Relaxed structures: CdAl4As4Se

Films of CdAl4As4Se with (11-20) faces were cut to different thicknesses. Each has the bulk's composition, and bare surfaces. Indices refer to the conventional cell of the ordered crystal (R3m). The in-plane lattice was held at the bulk's, and all atoms relaxed.

CdAl4As4Se (R3m), relaxed in HSE06:
{"group": "R3m", "cell": {"a": 4.056, "c": 50.356}, "sites": [["Al", "3a", 0, 0, 0.1965], ["Al", "3a", 0, 0, 0.4002], ["Al", "3a", 0, 0, 0.5945], ["Al", "3a", 0, 0, 0.7984], ["As", "3a", 0, 0, 0.0513], ["As", "3a", 0, 0, 0.2457], ["As", "3a", 0, 0, 0.4493], ["As", "3a", 0, 0, 0.8475], ["Cd", "3a", 0, 0, 0], ["Se", "3a", 0, 0, 0.6422]]}

The (11-20) surface of CdAl4As4Se (R3m), 4.0 Å film, relaxed in HSE06:
20
Lattice="16.948 0.005 0 -0.9728 6.9577 0 0 0 15.0237" pbc="T T F"
Se 0.591 5.812 6.219
As 11.172 0.163 6.313
As 4.312 1.699 6.292
As 14.076 2.875 6.267
As 7.257 4.402 6.318
Cd 16.367 3.595 7.186
Al 2.602 6.543 7.211
Al 13.327 0.796 7.268
Al 6.467 2.317 7.258
Al 9.407 5.044 7.271
Cd 16.853 0.116 7.838
Al 9.894 1.565 7.753
Al 3.089 3.064 7.813
Al 12.841 4.275 7.756
Al 5.98 5.796 7.765
As 7.744 0.923 8.706
As 10.685 3.642 8.71
As 3.826 5.178 8.731
Se 1.077 2.333 8.805
As 13.59 6.354 8.756

The (11-20) surface of CdAl4As4Se (R3m), 4.0 Å film, relaxed in PBEsol:
20
Lattice="16.8762 0 0 -0.9707 6.9428 0 0 0 15.0237" pbc="T T F"
Se 0.58 5.766 6.225
As 11.13 0.171 6.294
As 4.298 1.675 6.269
As 14.027 2.883 6.251
As 7.23 4.384 6.296
Cd 16.292 3.571 7.218
Al 2.582 6.523 7.238
Al 13.271 0.816 7.282
Al 6.434 2.311 7.275
Al 9.362 5.048 7.286
Al 9.848 1.576 7.738
Al 12.786 4.288 7.742
Al 5.949 5.782 7.748
Cd 16.777 0.099 7.806
Al 3.067 3.051 7.786
As 7.715 0.913 8.727
As 10.645 3.642 8.73
Se 1.065 2.295 8.799
As 3.812 5.147 8.754
As 13.542 6.355 8.773

The (11-20) surface of CdAl4As4Se (R3m), 4.0 Å film, relaxed in r2SCAN:
20
Lattice="16.9429 0.0072 0 -0.9715 6.9489 0 0 0 15.0237" pbc="T T F"
Se 0.591 5.8 6.21
As 11.172 0.166 6.324
As 4.307 1.701 6.301
As 14.08 2.869 6.274
As 7.254 4.402 6.327
Cd 16.359 3.594 7.199
Al 2.598 6.535 7.204
Al 13.329 0.792 7.266
Al 6.462 2.318 7.255
Al 9.405 5.039 7.268
Cd 16.845 0.119 7.825
Al 9.891 1.565 7.756
Al 3.084 3.061 7.819
Al 12.843 4.267 7.758
Al 5.976 5.793 7.769
As 7.74 0.927 8.696
As 10.686 3.64 8.7
As 3.821 5.175 8.722
As 13.594 6.344 8.75
Se 1.077 2.326 8.813

The (11-20) surface of CdAl4As4Se (R3m), 6.1 Å film, relaxed in HSE06:
30
Lattice="16.948 0.005 0 -0.9728 6.9577 0 0 0 17.0475" pbc="T T F"
Se 0.484 5.953 6.21
As 11.015 0.335 6.321
As 4.194 1.83 6.307
As 13.831 3.098 6.284
As 7.095 4.568 6.312
Cd 16.318 3.572 6.722
Al 13.321 0.831 6.932
Al 6.499 2.305 6.922
Al 9.402 5.042 6.925
Al 2.652 6.52 6.893
As 7.742 0.922 8.524
Al 10.225 1.208 8.524
Se 0.98 2.414 8.524
Al 3.398 2.651 8.524
As 10.649 3.671 8.524
Al 13.138 3.943 8.524
As 3.82 5.121 8.524
Al 6.309 5.425 8.524
As 13.634 6.41 8.524
Cd -0.702 6.817 8.524
Al 13.321 0.831 10.115
Al 6.499 2.305 10.125
Al 9.402 5.042 10.122
Al 2.652 6.52 10.155
Cd 16.318 3.572 10.325
As 11.015 0.335 10.727
As 4.194 1.83 10.741
As 7.095 4.568 10.736
As 13.831 3.098 10.764
Se 0.484 5.953 10.837

The (11-20) surface of CdAl4As4Se (R3m), 6.1 Å film, relaxed in PBEsol:
30
Lattice="16.8762 0 0 -0.9707 6.9428 0 0 0 17.0475" pbc="T T F"
Se 0.456 5.937 6.217
As 10.975 0.341 6.308
As 4.161 1.83 6.293
As 13.772 3.1 6.275
As 7.052 4.565 6.297
Cd 16.228 3.583 6.787
Al 6.465 2.302 6.939
Al 9.355 5.037 6.94
Al 2.629 6.507 6.915
Al 13.279 0.831 6.951
As 7.722 0.907 8.524
Al 10.205 1.187 8.524
Se 0.966 2.39 8.524
Al 3.39 2.621 8.524
As 10.612 3.654 8.524
Al 13.096 3.918 8.524
As 3.806 5.09 8.524
Al 6.294 5.394 8.524
As 13.606 6.381 8.524
Cd -0.674 6.781 8.524
Al 13.279 0.831 10.096
Al 6.465 2.302 10.108
Al 9.355 5.037 10.107
Al 2.629 6.507 10.133
Cd 16.228 3.583 10.26
As 10.975 0.341 10.739
As 4.161 1.83 10.754
As 13.772 3.1 10.773
As 7.052 4.565 10.751
Se 0.456 5.937 10.831

The (11-20) surface of CdAl4As4Se (R3m), 6.1 Å film, relaxed in r2SCAN:
30
Lattice="16.9429 0.0072 0 -0.9715 6.9489 0 0 0 17.0475" pbc="T T F"
Se 0.486 5.94 6.21
As 11.015 0.337 6.324
As 4.199 1.823 6.309
As 13.827 3.103 6.287
As 7.097 4.562 6.315
Cd 16.303 3.572 6.747
Al 13.318 0.837 6.925
Al 6.5 2.301 6.915
Al 9.4 5.039 6.919
Al 2.653 6.508 6.888
As 7.739 0.925 8.524
Al 10.218 1.213 8.524
Se 0.985 2.399 8.524
Al 3.399 2.648 8.524
As 10.643 3.674 8.524
Al 13.128 3.948 8.524
As 3.819 5.115 8.524
Al 6.305 5.422 8.524
As 13.627 6.412 8.524
Cd -0.705 6.79 8.524
Al 13.318 0.837 10.122
Al 6.5 2.301 10.132
Al 9.4 5.039 10.129
Al 2.653 6.508 10.16
Cd 16.303 3.572 10.3
As 11.015 0.337 10.723
As 4.199 1.823 10.738
As 7.097 4.562 10.733
As 13.827 3.103 10.76
Se 0.486 5.94 10.838

The (11-20) surface of CdAl4As4Se (R3m), 8.1 Å film, relaxed in HSE06:
40
Lattice="16.948 0.005 0 -0.9728 6.9577 0 0 0 19.0712" pbc="T T F"
Se 0.506 5.943 6.11
As 10.992 0.338 6.313
As 4.195 1.831 6.289
As 13.83 3.094 6.259
As 7.111 4.564 6.319
Cd 16.288 3.624 6.795
Al 13.252 0.88 7.042
Al 6.452 2.352 7.044
Al 2.598 6.564 6.989
Al 9.372 5.089 7.064
Cd -0.807 6.871 8.251
Al 10.153 1.281 8.417
Al 3.327 2.737 8.394
Al 13.112 4.024 8.411
Al 6.24 5.494 8.416
As 7.69 0.966 8.589
Se 0.935 2.442 8.559
As 10.64 3.71 8.599
As 3.772 5.176 8.59
As 13.577 6.465 8.567
As 11.126 0.231 10.473
As 4.258 1.697 10.481
As 14.063 2.986 10.504
As 7.204 4.445 10.482
Se 0.449 5.921 10.512
Al 13.599 0.545 10.66
Al 6.726 2.016 10.655
Al 9.666 4.76 10.655
Al 2.841 6.216 10.677
Cd -0.321 3.392 10.821
Al 9.858 1.61 12.007
Al 12.766 4.359 12.029
Al 5.965 5.831 12.027
Al 3.085 3.085 12.083
Cd 16.774 0.146 12.276
As 7.598 1.085 12.752
As 10.506 3.817 12.759
As 3.709 5.31 12.782
As 13.343 6.573 12.813
Se 0.992 2.464 12.961

The (11-20) surface of CdAl4As4Se (R3m), 8.1 Å film, relaxed in PBEsol:
40
Lattice="16.8762 0 0 -0.9707 6.9428 0 0 0 19.0712" pbc="T T F"
Se 0.482 5.921 6.12
As 10.951 0.341 6.299
As 4.162 1.83 6.272
As 13.777 3.093 6.25
As 7.075 4.559 6.308
Cd 16.197 3.637 6.871
Al 2.568 6.559 7.024
Al 13.203 0.886 7.072
Al 6.409 2.355 7.071
Al 9.327 5.088 7.096
Cd -0.791 6.842 8.255
Al 10.122 1.269 8.412
Al 3.309 2.719 8.388
Al 13.075 4.005 8.412
Al 6.217 5.472 8.416
As 7.663 0.956 8.595
Se 0.916 2.419 8.575
As 10.608 3.694 8.61
As 3.753 5.154 8.603
As 13.541 6.441 8.576
As 11.093 0.222 10.462
As 4.238 1.683 10.468
As 14.026 2.969 10.495
As 7.178 4.427 10.477
Se 0.43 5.891 10.497
Al 13.561 0.533 10.659
Al 6.702 2.001 10.655
Al 9.636 4.741 10.66
Al 2.824 6.191 10.684
Cd -0.306 3.37 10.816
Al 9.813 1.617 11.975
Al 3.054 3.087 12.047
Al 12.718 4.357 11.999
Al 5.924 5.827 12.001
Cd 16.682 0.166 12.2
As 7.561 1.088 12.763
As 10.466 3.813 12.772
As 3.677 5.301 12.799
As 13.291 6.564 12.821
Se 0.967 2.45 12.951

The (11-20) surface of CdAl4As4Se (R3m), 8.1 Å film, relaxed in r2SCAN:
40
Lattice="16.9429 0.0072 0 -0.9715 6.9489 0 0 0 19.0712" pbc="T T F"
Se 0.508 5.929 6.107
As 10.992 0.342 6.32
As 4.195 1.827 6.297
As 13.829 3.098 6.266
As 7.112 4.559 6.324
Cd 16.276 3.625 6.825
Al 13.253 0.883 7.029
Al 6.453 2.347 7.03
Al 9.373 5.082 7.049
Al 2.6 6.551 6.978
Cd -0.812 6.846 8.249
Al 10.147 1.286 8.42
Al 3.328 2.734 8.4
Al 13.105 4.027 8.413
Al 6.238 5.491 8.419
As 7.687 0.97 8.583
Se 0.939 2.427 8.566
As 10.634 3.713 8.592
As 3.772 5.172 8.582
As 13.569 6.464 8.563
As 11.12 0.238 10.479
As 4.258 1.697 10.489
As 14.055 2.99 10.508
As 7.201 4.444 10.488
Se 0.453 5.901 10.505
Al 13.59 0.553 10.658
Al 6.724 2.017 10.653
Al 9.662 4.76 10.652
Al 2.842 6.208 10.672
Cd -0.326 3.372 10.822
Al 9.859 1.608 12.022
Al 12.768 4.358 12.042
Al 5.967 5.821 12.041
Al 3.086 3.076 12.093
Cd 16.762 0.151 12.246
As 7.598 1.085 12.747
As 10.506 3.817 12.752
As 3.71 5.301 12.774
As 13.343 6.573 12.806
Se 0.993 2.454 12.964
